Relaxed point defects in InCdPS (I212121)

Each is one defect in a periodic cell, named by the atoms that it adds and removes. Nearby atoms may have rearranged, and its site needn't be the most stable one. Unless it was free, the lattice is the bulk crystal's, which may come from another functional.

S in place of one P atom (Cd32In32P31S33, charge +1), relaxed in r2SCAN:
128
Lattice="-11.7402 11.6741 0 -11.7402 -11.6741 0 0 11.6741 11.9915" pbc="T T T"
Cd -10.275 -5.762 0
Cd -7.345 -2.979 0.004
Cd -10.277 0.055 0.003
Cd -13.208 2.857 0.001
Cd -16.143 5.89 0.004
P -11.741 -4.373 1.493
P -5.873 -4.379 1.492
P -17.601 1.459 1.491
P -11.744 1.458 1.492
P -5.888 1.455 1.488
P -11.747 7.287 1.491
P -5.875 7.295 1.493
S -14.678 -1.46 1.565
S -8.809 -1.46 1.566
S -20.553 4.367 1.556
S -14.677 4.381 1.565
S -8.809 4.381 1.565
S -2.921 4.359 1.561
S -14.671 10.227 1.55
S -8.83 10.235 1.561
S -11.743 13.133 1.562
In -13.129 -5.819 2.988
In -16.234 -2.918 2.995
In -10.363 -2.915 3.003
In -18.972 -0.006 2.985
In -13.12 -0.002 2.998
In -7.262 -0.004 3.001
In -16.224 2.918 2.999
In -10.366 2.916 2.997
In -4.519 2.916 2.986
In -18.982 5.844 3.013
In -13.124 5.83 3.003
In -7.253 5.832 2.997
In -16.242 8.748 3.009
In -10.36 8.73 2.988
In -22.04 2.985 3.061
In -13.186 11.603 3.062
S -14.679 -4.38 4.429
S -8.809 -4.379 4.437
S -20.556 1.455 4.416
S -14.675 1.461 4.434
S -8.809 1.461 4.434
S -2.927 1.466 4.415
S -14.673 7.305 4.437
S -8.806 7.302 4.431
P -11.744 -1.461 4.506
P -17.608 4.374 4.506
P -11.741 4.377 4.506
P -5.872 4.375 4.505
P -0.037 4.369 4.502
P -17.614 10.218 4.506
P -11.708 10.22 4.503
P -5.875 10.214 4.504
Cd -13.209 -2.866 5.992
Cd -16.144 -0.059 5.991
Cd -10.275 -0.063 5.992
Cd -19.073 2.979 6.006
Cd -13.21 2.974 5.992
Cd -7.344 2.97 5.995
Cd -22.018 5.77 5.994
Cd -16.141 5.775 6.003
Cd -10.277 5.777 5.993
Cd -4.408 5.776 5.995
Cd -19.081 8.814 6.004
Cd -13.206 8.817 5.997
Cd -7.339 8.81 5.997
Cd -16.154 11.61 6.008
Cd -10.269 11.623 6.025
Cd -13.219 14.637 6.024
P -8.813 -1.456 7.495
P -14.673 4.371 7.494
P -8.809 4.379 7.484
P -2.945 4.378 7.49
P -14.675 10.216 7.488
P -8.803 10.21 7.491
P -2.942 10.207 7.482
P -8.813 16.048 7.487
S -11.743 1.46 7.561
S -17.612 7.297 7.561
S -11.744 7.298 7.56
S -5.874 7.296 7.557
S -17.622 13.133 7.568
S -11.744 13.135 7.564
S -5.865 13.134 7.566
S -11.742 18.969 7.557
In -13.297 -0.01 8.973
In -16.052 2.917 9.002
In -10.194 2.924 8.98
In -19.169 5.834 8.991
In -13.304 5.84 8.996
In -7.429 5.835 8.992
In -21.922 8.747 8.993
In -16.057 8.754 8.994
In -10.188 8.754 8.997
In -4.32 8.752 8.991
In -19.177 11.672 9.003
In -13.301 11.67 9.001
In -7.43 11.675 8.996
In -16.059 14.589 8.998
In -10.187 14.593 9.001
In -13.299 17.508 8.993
S -11.753 -1.452 10.444
S -17.61 4.376 10.428
S -5.871 4.384 10.43
S -17.615 10.221 10.429
S -11.74 10.215 10.429
S -5.877 10.21 10.427
S -11.744 16.056 10.427
P -8.816 1.487 10.508
S -11.736 4.372 10.451
P -14.678 7.296 10.503
P -8.804 7.295 10.499
P -2.943 7.293 10.496
P -14.676 13.135 10.501
P -8.81 13.13 10.5
P -2.932 13.101 10.505
P -8.808 18.967 10.501
Cd -13.256 2.892 11.945
Cd -21.977 11.687 11.939
Cd -16.15 5.893 11.988
Cd -19.08 8.694 11.987
Cd -13.211 8.698 11.99
Cd -16.137 11.725 11.988
Cd -4.436 11.728 11.986
Cd -19.053 14.529 11.988
Cd -7.349 14.537 11.987
Cd -10.275 17.562 11.989
Cd -13.212 20.345 11.987

P in place of one S atom (Cd32In32P33S31, charge -1), relaxed in r2SCAN:
128
Lattice="-11.7402 11.6741 0 -11.7402 -11.6741 0 0 11.6741 11.9915" pbc="T T T"
Cd -13.204 -8.824 0.008
Cd -16.143 -5.785 0.002
Cd -10.27 -5.779 0.005
Cd -7.337 -2.98 -0.001
Cd -22.014 0.065 0.008
Cd -4.402 0.055 0.004
Cd -19.077 2.86 0.002
Cd -16.141 5.897 -0.001
Cd -13.209 8.695 0.003
P -17.611 -4.378 1.49
P -11.742 -4.372 1.487
P -5.869 -4.377 1.495
P -17.611 1.458 1.493
P -11.742 1.459 1.474
P -5.87 1.46 1.493
P -11.739 7.288 1.485
P -11.739 13.134 1.507
S -14.674 -1.456 1.559
S -8.804 -1.453 1.562
S -20.548 4.379 1.569
S -14.674 4.376 1.562
S -8.806 4.379 1.56
S -2.935 4.38 1.562
S -14.67 10.219 1.57
S -8.804 10.215 1.559
In -13.115 -5.831 2.995
In -16.231 -2.913 2.99
In -10.359 -2.919 2.991
In -18.995 0.006 2.999
In -13.114 0.004 2.988
In -7.245 -0.003 2.997
In -22.112 2.925 3.025
In -16.235 2.921 2.994
In -10.367 2.913 2.985
In -4.483 2.907 3.001
In -18.989 5.836 2.999
In -13.121 5.837 2.994
In -7.25 5.831 2.993
In -10.366 8.747 2.991
In -16.23 8.756 3
In -13.107 11.667 3.027
S -14.677 -4.364 4.428
S -8.804 -4.373 4.43
S -20.536 1.457 4.423
S -14.673 1.462 4.43
S -8.805 1.464 4.429
S -2.935 1.47 4.429
S -14.669 7.301 4.433
S -8.801 7.291 4.428
P -11.741 -1.458 4.498
P -17.611 4.376 4.506
P -11.738 4.376 4.499
P -5.87 4.376 4.497
P -0.029 4.389 4.509
P -17.605 10.218 4.506
P -11.706 10.204 4.509
P -5.868 10.216 4.498
Cd -13.205 -2.86 5.997
Cd -16.148 -0.058 5.996
Cd -10.271 -0.064 5.991
Cd -19.099 2.984 6
Cd -13.208 2.978 5.993
Cd -7.332 2.974 5.996
Cd -22.009 5.755 5.997
Cd -16.142 5.778 5.993
Cd -10.274 5.775 5.997
Cd -4.412 5.786 5.988
Cd -19.075 8.813 5.994
Cd -13.206 8.836 6.002
Cd -7.328 8.802 5.99
Cd -16.116 11.603 6.001
Cd -10.303 11.65 6.054
Cd -13.172 14.613 6.058
P -14.678 -1.458 7.487
P -8.805 -1.458 7.488
P -14.675 4.376 7.489
P -8.803 4.376 7.488
P -2.952 4.401 7.473
P -14.676 10.208 7.513
P -8.789 10.19 7.475
P -11.739 13.131 7.488
P -8.804 16.055 7.509
S -11.739 1.461 7.558
S -17.61 7.298 7.556
S -11.739 7.293 7.563
S -5.869 7.298 7.567
S -17.605 13.135 7.556
S -5.872 13.136 7.558
S -11.739 18.976 7.559
In -13.228 11.73 8.928
In -10.252 14.534 8.926
In -13.299 -0.001 8.993
In -16.06 2.915 8.992
In -10.182 2.918 8.994
In -19.17 5.836 8.987
In -13.296 5.838 8.994
In -7.424 5.835 8.998
In -21.925 8.753 8.994
In -16.052 8.753 8.991
In -10.181 8.765 8.999
In -4.317 8.758 8.999
In -19.159 11.678 8.988
In -7.452 11.672 8.994
In -16.03 14.595 8.994
In -13.301 17.5 8.995
S -11.738 -1.45 10.43
S -17.605 4.383 10.428
S -11.737 4.377 10.431
S -5.87 4.381 10.432
S -17.614 10.216 10.428
S -11.738 10.201 10.437
S -5.868 10.22 10.432
S -11.742 16.069 10.434
P -14.678 7.29 10.502
P -8.803 7.292 10.501
P -2.934 7.303 10.499
P -20.543 13.133 10.498
P -14.681 13.106 10.487
P -2.934 13.134 10.5
P -8.8 13.161 10.487
P -8.803 18.974 10.5
Cd -19.078 8.696 11.989
Cd -13.204 8.698 11.979
Cd -16.144 11.738 11.985
Cd -10.263 11.737 11.958
Cd -13.218 14.526 11.956
Cd -7.336 14.525 11.986
Cd -10.278 17.561 11.977
